Relaxed surfaces of Ba5GaI4 (I4/m)

Miller indices refer to the conventional cell with roughly a = 11.3 Å, c = 7.0 Å. A slab's termination, or an adsorbate's site, needn't be the most stable one. Unless it was free, the lattice is the bulk crystal's, which may come from another functional.

A (112) slab (20 Ba, 4 Ga and 16 I atoms), relaxed in r2SCAN+rVV10:
40
Lattice="8.5778 0 0 0 15.684 0 0 0 27.8768" pbc="T T F"
I 5.809 13.887 7.905
Ba 5.93 6.424 8.037
I 7.1 3.128 8.42
Ba 7.201 10.728 8.562
Ga 8.404 7.84 9.43
Ba 8.366 15.67 9.423
Ba 1.268 4.963 9.677
I 1.503 12.556 9.69
I 2.835 1.723 10.248
Ba 2.668 9.237 10.175
I 4.276 6.116 11.111
Ba 4.447 14.3 11.108
I 5.561 10.999 11.649
Ba 5.867 2.939 11.773
Ba 7.159 7.854 12.417
Ga 7.14 15.675 12.362
Ba 8.449 12.735 12.894
I 0.185 4.703 13.013
Ba 1.294 1.398 13.488
I 1.513 9.562 13.557
I 2.839 13.964 14.32
Ba 3.059 6.444 14.389
I 4.168 3.139 14.864
Ba 4.482 10.791 14.983
Ga 5.79 7.851 15.515
Ba 5.771 15.672 15.459
Ba 7.063 4.903 16.103
I 7.37 12.527 16.228
I 0.077 1.726 16.765
Ba 8.483 9.226 16.768
I 1.517 6.119 17.629
Ba 1.685 14.29 17.702
Ba 3.085 2.879 18.2
I 2.85 10.97 18.187
Ga 4.526 0.002 18.446
Ba 4.564 7.856 18.454
Ba 5.729 12.798 19.315
I 5.83 4.714 19.457
Ba 7 1.418 19.839
I 7.122 9.639 19.972

A (211) slab (15 Ba, 3 Ga and 12 I atoms), relaxed in r2SCAN+rVV10 with the first 11 atoms held:
30
Lattice="8.5778 0 0 -4.2254 12.3441 0 0 0 29.1373" pbc="T T F"
Ba -1.408 7.436 12.55
I 4.3 5.36 13.072
Ba 1.278 3.551 13.162
I 7.003 1.455 13.72
Ba -0.128 11.699 14.246
Ga -2.817 9.89 14.569
Ba 3.072 8.082 14.891
I 0.166 5.981 15.417
Ba 5.891 3.885 15.975
I 2.869 2.076 16.065
Ba 0 0 16.587
I 4.25 4.443 8.015
Ba -1.421 6.338 8.033
Ba 1.273 2.686 8.789
I -3.045 8.922 9.577
Ba 2.732 6.765 10.254
Ga -0.023 5.024 10.526
Ba 5.899 3.11 10.865
I 3.058 1.001 11.302
Ba 4.514 11.317 11.918
I 1.462 9.524 11.99
Ba -1.65 8.502 17.196
I 1.421 10.274 17.155
I 4.14 6.395 17.766
Ba 1.295 4.301 18.295
Ga 7.326 2.315 18.403
Ba 4.485 0.793 18.921
I -2.499 10.907 19.577
Ba -0.003 1.16 21.035
I 2.894 2.97 21.118

A (001) slab (15 Ba, 3 Ga and 12 I atoms), relaxed in r2SCAN+rVV10:
30
Lattice="11.0903 0 0 0 11.0903 0 0 0 22.7517" pbc="T T F"
I 7.702 0.998 7.729
I 0.998 3.388 7.729
I 10.093 7.702 7.729
I 3.388 10.093 7.729
Ba 4.481 2.515 7.931
Ba 8.575 4.481 7.931
Ba 2.515 6.609 7.931
Ba 6.609 8.575 7.931
Ba 0 0 8.211
Ga 5.545 5.545 8.168
Ga 0 0 11.376
Ba 8.028 1.112 11.376
I 4.549 2.067 11.376
Ba 1.112 3.063 11.376
I 9.024 4.549 11.376
Ba 5.545 5.545 11.376
I 2.067 6.541 11.376
Ba 9.978 8.028 11.376
I 6.541 9.024 11.376
Ba 3.063 9.978 11.376
Ba 0 0 14.541
Ga 5.545 5.545 14.583
Ba 4.481 2.515 14.821
Ba 8.575 4.481 14.821
Ba 2.515 6.609 14.821
Ba 6.609 8.575 14.821
I 7.702 0.998 15.023
I 0.998 3.388 15.023
I 10.093 7.702 15.023
I 3.388 10.093 15.023

A (103) slab (50 Ba, 10 Ga and 40 I atoms), relaxed in r2SCAN+rVV10:
100
Lattice="17.8765 0 0 6.8802 21.0865 0 0 0 27.1413" pbc="T T F"
I 22.562 18.164 7.99
I 19.097 7.49 8.064
Ba 17.736 0.05 8.174
I 14.732 1.923 8.385
Ba 16.837 4.918 8.521
I 18.252 12.479 8.517
Ba 20.158 15.534 8.456
Ba 16.306 9.376 8.829
Ba 19.681 19.987 8.887
I 10.27 1.31 9.334
I 13.762 11.813 9.336
Ba 15.841 14.851 9.399
Ga 17.807 17.407 9.387
Ba 12.385 4.297 9.498
Ga 14.417 6.795 9.497
I 9.446 6.276 9.773
Ba 11.922 8.791 9.772
I 12.883 16.793 9.75
Ba 15.304 19.375 9.75
I 5.542 0.457 10.231
I 9.018 10.975 10.202
Ba 7.609 3.332 10.469
Ba 11.06 13.848 10.47
Ba 6.628 8.399 10.646
Ba 10.089 18.895 10.642
I 4.731 5.366 10.689
I 8.161 15.887 10.672
Ba 2.588 2.405 10.855
Ba 6.1 12.894 11.024
Ga 7.564 20.839 11.195
Ba 20.099 7.772 11.395
Ga 4.229 10.342 11.518
Ba 23.47 18.251 11.451
I 21.449 15.27 11.72
Ba 16.02 1.786 11.807
Ba 19.511 12.258 11.838
I 18.018 4.799 11.857
I 17.139 9.659 12.232
I 20.583 20.238 12.262
Ba 18.506 17.263 12.508
Ba 15.088 6.699 12.62
I 16.588 14.214 12.719
I 13.148 3.694 12.841
Ba 10.734 1.145 12.965
Ba 14.177 11.686 12.981
I 12.191 8.736 13.218
I 15.611 19.296 13.206
Ba 10.234 5.713 13.336
Ba 13.672 16.259 13.33
Ga 8.232 3.147 13.571
Ga 11.672 13.69 13.571
Ba 6.23 0.581 13.805
Ba 9.672 11.121 13.811
I 7.733 8.085 13.936
I 11.153 18.645 13.923
Ba 5.73 5.148 14.177
Ba 9.167 15.695 14.161
I 3.315 2.6 14.3
I 6.756 13.167 14.422
Ba 8.256 20.681 14.522
Ba 4.838 10.118 14.633
I 2.761 7.142 14.879
I 6.205 17.721 14.909
I 16.322 1.494 15.284
Ba 18.32 4.507 15.334
Ba 21.71 15.123 15.303
I 19.771 12.111 15.422
Ga 19.115 17.039 15.624
Ba 17.751 9.129 15.69
Ba 21.122 19.608 15.746
Ga 15.781 6.542 15.946
Ba 17.244 14.486 16.117
Ba 13.876 3.889 16.286
I 11.733 0.927 16.452
Ba 13.255 8.485 16.499
I 15.183 11.494 16.469
Ba 16.716 18.981 16.495
Ba 8.855 2.962 16.672
Ba 12.284 13.532 16.672
I 10.922 5.836 16.91
I 14.326 16.405 16.939
I 7.018 0.018 17.369
Ba 8.041 8.005 17.391
I 10.461 10.587 17.391
Ba 11.422 18.59 17.37
Ba 4.079 1.996 17.644
Ga 8.927 20.586 17.644
Ba 7.503 12.529 17.742
I 6.194 4.984 17.808
Ga 5.537 9.973 17.754
I 9.582 15.568 17.805
Ba 3.663 7.393 18.254
Ba 7.038 18.004 18.312
Ba 17.503 1.376 18.621
I 5.092 14.901 18.624
Ba 21.062 11.846 18.686
I 1.732 4.371 18.756
Ba 16.605 6.243 18.967
I 22.124 19.89 19.077
I 18.659 9.216 19.151

A (103) slab (25 Ba, 5 Ga and 20 I atoms), relaxed in r2SCAN+rVV10 with the first 18 atoms held:
50
Lattice="11.0903 0 0 -5.5451 16.9947 0 0 0 26.9365" pbc="T T F"
Ba -2.477 16.638 11.526
I 1.001 15.642 11.733
Ba 4.454 14.702 11.93
I -3.437 13.258 12.232
Ba 0 12.278 12.437
I 3.437 11.297 12.641
Ba 6.636 9.853 12.943
I -1.001 8.913 13.14
Ba 2.477 7.918 13.347
Ga 5.545 6.85 13.571
Ba 8.613 5.782 13.794
I 1.001 4.786 14.002
Ba 4.454 3.846 14.198
I 7.653 2.402 14.5
Ba 0 1.422 14.705
I 3.437 0.442 14.91
Ba 1.091 15.992 15.211
I 4.544 15.052 15.408
I -2.163 15.883 8.04
Ba 5.51 16.928 8.275
Ba 1.127 14.511 8.42
I 4.646 13.509 8.475
Ba -2.964 12.561 8.831
I 6.621 9.378 9.307
Ba 3.112 10.456 9.318
Ga 0.098 11.607 9.284
Ba -1.001 8.613 9.687
I 2.185 7.059 9.78
I 8.955 5.175 10.243
Ba 5.557 6.189 10.468
I 4.531 2.806 10.736
Ba 1.091 3.742 10.721
Ba 8.014 1.783 11.011
Ga 0.01 0.743 11.327
Ga 0.055 12.93 15.552
Ba -3.017 14.027 15.718
Ba 3.059 11.909 16.037
Ba -1.043 10.043 16.442
I 6.559 10.882 16.416
Ba 5.535 7.501 16.67
I 2.159 8.581 16.946
Ba 1.051 5.143 17.435
I -2.152 6.695 17.35
Ga -0.052 2.166 17.784
Ba 8.02 3.281 17.821
I 4.49 4.297 17.848
Ba 2.963 1.107 18.359
I 6.49 0.218 18.577
Ba 4.398 16.338 18.704
I -3.596 14.849 19.073

A (103) slab (25 Ba, 5 Ga and 20 I atoms), relaxed in r2SCAN+rVV10 with the first 18 atoms held:
50
Lattice="11.0903 0 0 -5.5451 16.9947 0 0 0 26.8395" pbc="T T F"
Ba -1.091 8.563 11.423
I 2.108 7.119 11.725
Ba 5.545 6.139 11.93
I 8.982 5.159 12.135
Ba 1.091 3.714 12.437
I 4.544 2.774 12.633
Ba 8.022 1.779 12.841
Ga 0 0.711 13.064
Ba -2.477 16.638 13.287
I 1.001 15.642 13.495
Ba 4.454 14.702 13.692
I -3.437 13.258 13.993
Ba 0 12.278 14.198
I 3.437 11.297 14.403
Ba 6.636 9.853 14.705
I -1.001 8.913 14.901
Ba 2.477 7.918 15.109
Ga 5.545 6.85 15.332
Ba 6.648 8.283 7.932
I -1.006 7.356 8.044
Ba 2.507 6.475 8.303
I 0.998 3.281 8.807
Ba 8.566 4.317 8.805
Ga 5.543 5.435 8.788
Ba 4.456 2.445 9.194
I 7.681 0.905 9.278
I -2.159 15.992 9.689
Ba -0.001 0.064 9.966
I 4.534 13.679 10.214
Ba 1.053 14.544 10.193
Ba -3.047 12.639 10.575
Ba 3.044 10.523 10.895
Ga -0.027 11.627 11.049
I 6.559 9.497 11.228
Ba 8.63 5.784 15.647
Ba 4.454 3.831 15.886
I 1.021 4.764 15.906
Ba 0.001 1.389 16.163
I 7.688 2.409 16.393
I 3.379 0.493 16.849
Ba 1.056 15.98 16.951
Ga 0.004 12.972 17.321
Ba -3.021 14.058 17.336
I 4.55 15.185 17.33
Ba 3.042 12.012 17.787
Ba -1.004 10.043 18.23
I 6.574 10.956 18.186
Ba 5.589 7.595 18.392
I 2.238 8.683 18.626
I -2.202 6.797 19.014

A (321) slab (20 Ba, 4 Ga and 16 I atoms), relaxed in r2SCAN+rVV10 with the first 21 atoms held:
40
Lattice="8.5778 0 0 1.5354 17.7184 0 0 0 30.0146" pbc="T T F"
Ba 7.169 6.32 12.194
I 4.519 17.576 12.505
Ba 8.45 10.857 12.875
I 4.3 4.417 13.176
Ba 1.666 15.663 13.526
Ga 5.761 9.17 13.601
Ba 1.278 2.677 13.676
I 7.222 13.922 14.026
Ba 3.072 7.482 14.327
I 7.003 0.763 14.697
Ba 4.352 12.019 15.007
I 8.744 5.557 15.318
Ba 5.633 16.556 15.688
I 1.483 10.117 15.989
Ba 5.891 3.643 16.339
Ga 2.944 14.869 16.414
Ba 7.039 8.376 16.489
I 2.869 1.903 16.838
Ba 8.833 13.182 17.14
I 4.186 6.462 17.51
Ba 0 0 17.82
Ba 7.12 4.236 8.065
I 4.229 2.358 8.47
I 5.492 7.138 8.967
Ba 1.237 0.839 9.609
Ba 2.726 5.129 10.124
Ga 8.537 3.52 10.775
Ba 4.424 9.907 10.825
I 1.417 8.223 11.162
Ba 5.882 1.728 11.543
I 2.734 12.788 11.812
I 5.989 11.258 18.22
Ba 1.307 4.568 18.502
I 7.256 15.855 18.842
Ga 7.331 2.665 19.07
Ba 4.277 14.149 19.2
Ba 4.483 1.327 19.914
I 3.298 16.947 21.053
I 2.896 3.943 21.565
Ba 8.605 2.119 21.877

A (312) slab (25 Ba, 5 Ga and 20 I atoms), relaxed in r2SCAN+rVV10 with the first 30 atoms held:
50
Lattice="8.5778 0 0 2.9439 20.188 0 0 0 30.8055" pbc="T T F"
Ba 1.278 4.164 12.757
I 10.039 10.232 12.838
I 7.003 1.999 12.884
Ba 7.169 8.093 12.934
Ba 10.241 16.351 12.888
Ga 4.352 18.187 12.934
I 4.3 5.954 13.03
I 7.336 14.188 12.984
Ba 7.041 20.024 12.98
Ba 4.483 12.022 13.111
Ba 5.63 16.259 15.226
I 2.869 2.139 15.306
Ba 0 0 15.403
Ba 3.072 8.258 15.357
Ga 5.761 10.094 15.403
Ba 8.45 11.93 15.448
I 2.778 14.094 15.353
I 8.744 6.094 15.452
I 8.652 18.049 15.499
Ba 5.891 3.929 15.58
Ba 7.039 8.166 17.695
Ba 4.481 0.164 17.826
I 4.186 6 17.822
I 7.222 14.234 17.775
Ga 7.169 2.001 17.871
Ba 1.28 3.837 17.917
Ba 4.352 12.095 17.871
I 4.519 18.189 17.921
I 1.483 9.956 17.968
Ba 10.244 16.024 18.048
I 4.238 6.06 7.896
Ba 1.249 4.19 8.296
Ba 7.135 7.927 8.301
I 5.515 10.151 10.333
I 3.022 2.017 10.425
Ba 5.891 4.179 10.413
I 8.633 18.217 10.358
Ga 8.541 6.139 10.469
Ba 2.72 7.892 10.555
Ba 3.03 20.141 10.642
Ba 5.696 16.315 10.777
Ba 8.341 0.157 20.141
Ga 3.106 13.992 20.112
Ba 8.855 12.389 20.303
I 8.512 18.119 20.303
I 2.746 1.838 20.372
Ba 5.639 15.976 20.413
I 6.105 10.075 20.481
Ba 4.368 12.319 22.446
I 7.258 14.083 22.881

A (141) slab (25 Ba, 5 Ga and 20 I atoms), relaxed in r2SCAN+rVV10 with the first 21 atoms held:
50
Lattice="13.0473 0 0 0.8425 13.0618 0 0 0 30.0446" pbc="T T F"
I 7.299 12.706 12.509
Ga 5.556 8.05 12.938
Ba 12.88 10.351 12.917
Ba 11.28 5.749 12.958
I 3.813 3.394 13.367
Ba 9.429 0.989 13.765
I 2.729 12.09 13.817
Ba 8.334 9.72 14.192
Ba 6.396 5.39 14.619
I 0.892 7.351 14.567
I 12.012 2.985 15.017
Ba 4.546 0.63 15.426
Ga 11.112 11.391 15.446
Ba 3.788 9.09 15.467
I 9.369 6.735 15.876
I 7.442 2.37 16.326
Ba 1.938 4.33 16.274
Ba 0 0 16.701
Ba 11.952 8.732 17.128
I 6.447 10.692 17.076
I 4.521 6.327 17.526
Ba 1.79 3.637 8.041
I 4.75 5.234 8.755
Ba 12.149 7.308 8.854
Ba 10.458 3.191 9.318
I 2.936 0.644 9.438
I 1.68 9.384 9.975
Ga 13.094 4.703 10.441
Ba 7.365 6.896 10.44
Ba 5.624 2.462 10.669
I 11.203 0.097 10.838
I 10.195 8.789 11.323
Ba 4.662 10.698 11.278
Ba 2.842 6.41 11.643
Ba 0.855 1.986 12.09
I 8.397 3.953 12.116
Ba 10.168 3.949 17.887
Ga 2.71 1.648 17.985
Ba 9.368 12.418 18.046
I 1.925 10.043 18.384
I 13.062 5.78 18.789
Ba 7.508 7.568 18.944
Ba 5.493 3.224 19.097
Ba 4.426 12.082 19.576
I 11.184 0.965 19.698
I 10.082 9.595 19.941
Ga 8.08 4.688 20.056
Ba 0.942 2.866 20.34
I 6.545 0.226 20.947
Ba 8.941 2.494 21.985

A (201) slab (25 Ba, 5 Ga and 20 I atoms), relaxed in r2SCAN+rVV10 with the first 21 atoms held:
50
Lattice="11.0903 0 0 0 17.7849 0 0 0 28.2531" pbc="T T F"
I 10.089 15.641 11.946
Ba 4.454 6.979 12.235
Ga 0 2.717 12.466
Ba 5.545 11.61 12.466
Ba 6.636 16.24 12.697
I 1.001 7.578 12.986
I 2.108 12.234 13.249
Ba 8.022 3.398 13.319
Ba 8.613 8.212 13.781
I 3.437 17.16 13.851
I 4.544 4.032 14.114
Ba 9.999 13.154 14.402
Ba 0 0 14.634
Ga 5.545 8.892 14.634
Ba 1.091 4.631 14.865
I 6.547 13.753 15.153
I 7.653 0.624 15.416
Ba 2.477 9.573 15.487
Ba 3.068 14.387 15.948
I 8.982 5.551 16.018
I 10.089 10.207 16.281
Ba 4.41 12.43 8.032
Ba 5.623 16.821 8.376
I 0.971 12.914 8.533
I 2.211 17.748 8.882
Ba 8.634 13.766 9.391
I 4.438 9.452 9.737
Ba 10.03 0.748 10.052
Ga 5.535 14.283 10.322
Ba 11.057 5.284 10.526
I 6.554 1.493 10.742
Ba 1.185 10.184 10.668
I 7.701 6.121 11.085
Ba 2.444 15.012 11.122
Ba 3.096 2.049 11.594
I 9.02 11.004 11.584
Ba 4.426 1.433 16.533
Ga 11.06 15.306 16.549
Ba 5.477 6.234 16.663
Ba 6.659 10.77 16.965
I 0.971 2.17 17.423
I 2.005 6.797 17.583
Ba 8.066 15.766 17.688
I 3.552 11.674 18.088
Ba 8.5 2.828 18.262
Ga 5.473 3.65 18.434
I 4.568 16.274 18.484
Ba 1.1 16.82 19.084
Ba 2.761 4.232 19.706
I 9.109 0.058 20.29
